Relaxed structures: P63mc AlN(11-20) on P3121 GaPO4(10-10)

2 cells of AlN(11-20) on 1 of GaPO4(10-10), with [0001] along [1-210]; the film is strained by +2.7% and −2.6% in the plane and +0.1% along its normal. The learned potential PET-MAD placed the film on the substrate, for up to three pairs of terminations. DFT then relaxed up to 6 Å on each side of the interface, with the rest of the substrate held and the rest of the film rigid, and the same atoms of each slab alone.

The interface (48 Al, 15 Ga, 48 N, 60 O and 15 P atoms), relaxed in r2SCAN+rVV10:
186
Lattice="4.8423 0 0 0 11.0317 0 0 0 56" pbc="T T F"
O 4.493 2.232 7.283
O 2.364 1.399 8.417
P 3.863 1.833 8.527
O 4.492 0.606 9.316
Ga 1.389 0.32 9.399
O 3.915 2.981 9.635
O 3.604 8.827 9.6
O 1.82 10.299 10.749
P 2.81 9.055 10.803
O 1.912 7.865 11.229
Ga 3.429 2.827 11.313
O 1.737 2.086 11.476
O 3.676 9.445 12.088
O 3.671 4.29 12.293
O 4.412 1.424 12.507
O 4.296 6.685 12.614
P 1.09 1.75 12.832
Ga 1.127 7.382 12.755
P 3.524 5.516 13.205
Ga 3.424 10.819 13.18
O 2.058 5.906 13.389
O 1.767 0.549 13.478
O 1.188 2.978 13.722
O 1.146 8.8 13.939
O 4.077 5.123 14.588
O 4.194 10.399 14.778
Ga 0.229 3.677 15.112
P 0.236 9.193 15.112
O 4.194 7.987 15.445
O 4.077 2.231 15.636
O 1.139 9.586 16.284
O 1.246 4.31 16.48
O 2.047 1.446 16.808
O 1.823 6.722 16.813
P 3.514 1.839 17.004
Ga 3.517 7.354 17.01
Ga 1.096 0 17.407
P 1.093 5.516 17.413
O 4.245 0.633 17.603
O 4.468 5.908 17.609
O 3.668 3.044 17.937
O 3.561 8.8 18.133
O 1.656 5.123 18.781
O 1.773 10.399 18.972
Ga 2.65 3.677 19.305
P 2.657 9.193 19.305
O 1.773 7.987 19.638
O 1.656 2.231 19.829
O 3.561 9.586 20.477
O 3.668 4.31 20.674
O 4.468 1.446 21.002
O 4.245 6.722 21.007
P 1.093 1.839 21.198
Ga 1.096 7.354 21.203
Ga 3.517 0 21.601
P 3.514 5.516 21.606
O 1.823 0.633 21.797
O 2.047 5.908 21.803
O 1.246 3.044 22.13
O 1.139 8.8 22.327
O 4.077 5.123 22.975
O 4.194 10.399 23.166
Ga 0.229 3.677 23.499
P 0.236 9.193 23.499
O 4.194 7.987 23.832
O 4.077 2.231 24.023
O 1.419 4.265 24.705
O 1.119 9.601 24.706
O 1.749 6.761 24.775
Ga 3.426 7.283 25.274
O 2.225 1.448 25.456
P 3.689 1.906 25.499
P 1.158 5.545 25.493
O 4.456 5.75 25.63
Ga 1.3 10.975 25.934
O 4.498 0.736 26.086
O 3.879 3.149 26.39
O 3.331 8.548 26.531
O 1.799 5.38 26.851
Ga 3.471 4.712 27.318
O 2.013 10.358 27.544
P 2.641 8.972 27.842
O 4.184 6.128 28.165
O 1.543 8.009 28.281
O 2.644 3.947 28.898
O 3.75 8.988 28.92
Ga 0.038 7.404 29.162
P 3.028 4.752 30.119
O 4.553 4.747 30.303
O 2.442 6.168 30.263
N 4.787 7.578 31.215
N 2.407 3.892 31.448
Al 2.906 7.552 31.368
N 4.825 2.076 31.501
Al 0.519 3.806 31.518
N 2.331 9.289 31.507
Al 3.056 2.122 31.598
Al 0.561 9.286 31.552
Al 0.531 6.634 32.853
Al 2.917 10.284 32.918
Al 0.517 1.105 32.95
N 2.4 1.103 32.97
N 0.01 4.821 33.026
N 2.418 6.632 32.975
N 4.799 10.33 32.956
Al 2.977 4.859 33.056
N 0.004 2.044 34.541
Al 2.965 2.034 34.546
N 2.426 3.856 34.537
Al 2.946 7.591 34.5
N 4.841 7.579 34.453
Al 0.531 9.4 34.518
N 2.412 9.409 34.537
Al 0.537 3.87 34.554
Al 0.534 6.654 36.04
Al 0.537 1.114 36.081
N 2.421 1.111 36.084
N 0.003 4.827 36.084
Al 2.96 4.82 36.085
N 2.426 6.641 36.061
Al 2.957 10.324 36.075
N 4.842 10.33 36.073
N 0.002 2.059 37.623
Al 2.958 2.054 37.623
Al 0.537 3.881 37.623
N 2.425 3.875 37.624
N 0.002 7.575 37.623
Al 2.958 7.569 37.623
Al 0.537 9.397 37.623
N 2.425 9.391 37.624
Al 0.537 1.123 39.175
N 2.425 1.117 39.175
N 0.002 4.817 39.175
Al 2.958 4.811 39.175
Al 0.537 6.639 39.175
N 2.425 6.633 39.175
N 0.002 10.333 39.175
Al 2.958 10.327 39.175
N 0.002 2.059 40.727
Al 2.958 2.054 40.727
Al 0.537 3.881 40.727
N 2.425 3.875 40.727
N 0.002 7.575 40.727
Al 2.958 7.569 40.727
Al 0.537 9.397 40.727
N 2.425 9.391 40.727
Al 0.537 1.123 42.278
N 2.425 1.117 42.279
N 0.002 4.817 42.278
Al 2.958 4.811 42.278
Al 0.537 6.639 42.278
N 2.425 6.633 42.279
N 0.002 10.333 42.278
Al 2.958 10.327 42.278
N 0.002 2.061 43.826
Al 2.959 2.055 43.824
Al 0.538 3.879 43.824
N 2.423 3.873 43.826
N 0.002 7.576 43.826
Al 2.959 7.571 43.824
Al 0.538 9.395 43.824
N 2.423 9.389 43.826
Al 0.538 1.119 45.358
N 2.428 1.125 45.378
N 0.006 4.808 45.378
Al 2.958 4.815 45.358
Al 0.538 6.635 45.358
N 2.428 6.641 45.378
N 0.006 10.324 45.378
Al 2.958 10.331 45.358
N 4.837 2.059 46.933
N 2.417 3.875 46.934
N 4.837 7.575 46.933
N 2.417 9.391 46.934
Al 2.952 2.065 46.969
Al 0.532 3.869 46.971
Al 2.952 7.581 46.969
Al 0.532 9.385 46.971
Al 0.626 0.958 48.281
Al 3.046 4.976 48.282
Al 0.626 6.474 48.281
Al 3.046 10.492 48.282
N 2.389 1.12 48.453
N 4.809 4.814 48.453
N 2.389 6.636 48.453
N 4.809 10.33 48.453

The strained slab of P63mc AlN(11-20) alone (48 Al and 48 N atoms), relaxed in r2SCAN+rVV10:
96
Lattice="4.8423 0 0 0 11.0317 0 0 0 30.24" pbc="T T F"
N 0.312 2.476 6.608
N 2.733 4.297 6.608
N 0.312 7.992 6.608
N 2.733 9.813 6.608
Al 3.387 2.632 6.778
Al 0.966 4.141 6.778
Al 3.387 8.148 6.778
Al 0.966 9.657 6.778
Al 0.874 1.532 8.095
N 2.758 1.535 8.136
N 0.336 5.237 8.136
Al 3.295 5.241 8.095
Al 0.874 7.047 8.095
N 2.757 7.051 8.136
N 0.337 10.753 8.136
Al 3.295 10.757 8.095
N 0.349 2.471 9.69
Al 3.302 2.475 9.705
Al 0.881 4.296 9.705
N 2.771 4.301 9.689
N 0.349 7.986 9.69
Al 3.303 7.991 9.705
Al 0.881 9.812 9.705
N 2.77 9.817 9.689
Al 0.88 1.542 11.24
N 2.767 1.534 11.246
N 0.346 5.237 11.245
Al 3.302 5.23 11.24
N 2.767 7.05 11.245
Al 0.881 7.058 11.24
Al 3.302 10.746 11.24
N 0.346 10.753 11.246
N 0.346 2.478 12.794
Al 3.302 2.472 12.794
Al 0.881 4.299 12.794
N 2.768 4.293 12.794
N 0.346 7.994 12.794
Al 3.302 7.988 12.794
Al 0.881 9.815 12.794
N 2.768 9.809 12.794
Al 0.881 1.541 14.345
N 2.768 1.535 14.346
N 0.346 5.236 14.345
Al 3.302 5.23 14.345
Al 0.881 7.057 14.345
N 2.768 7.051 14.346
Al 3.302 10.746 14.345
N 0.346 10.752 14.345
N 0.346 2.478 15.897
Al 3.302 2.472 15.897
Al 0.881 4.299 15.897
N 2.768 4.293 15.897
N 0.346 7.994 15.897
Al 3.302 7.988 15.897
Al 0.881 9.815 15.897
N 2.768 9.809 15.897
Al 0.881 1.541 17.449
N 2.768 1.535 17.449
N 0.346 5.236 17.448
Al 3.302 5.23 17.448
Al 0.881 7.057 17.449
N 2.768 7.051 17.449
Al 3.302 10.746 17.448
N 0.346 10.752 17.448
N 0.346 2.479 18.996
Al 3.303 2.474 18.994
Al 0.882 4.297 18.994
N 2.767 4.291 18.996
N 0.346 7.995 18.996
Al 3.303 7.989 18.994
Al 0.882 9.813 18.994
N 2.767 9.807 18.996
Al 0.882 1.537 20.528
N 2.772 1.544 20.549
N 0.35 5.226 20.549
Al 3.302 5.233 20.528
Al 0.882 7.053 20.528
N 2.772 7.059 20.549
N 0.35 10.742 20.549
Al 3.302 10.749 20.528
N 0.339 2.477 22.103
Al 3.296 2.483 22.14
Al 0.876 4.288 22.141
N 2.761 4.294 22.104
N 0.339 7.993 22.103
Al 3.296 7.999 22.14
Al 0.876 9.804 22.141
N 2.761 9.809 22.104
Al 0.97 1.377 23.452
Al 3.39 5.394 23.453
Al 0.97 6.893 23.452
Al 3.39 10.91 23.453
N 2.733 1.539 23.624
N 0.311 5.232 23.624
N 2.733 7.055 23.624
N 0.311 10.748 23.624
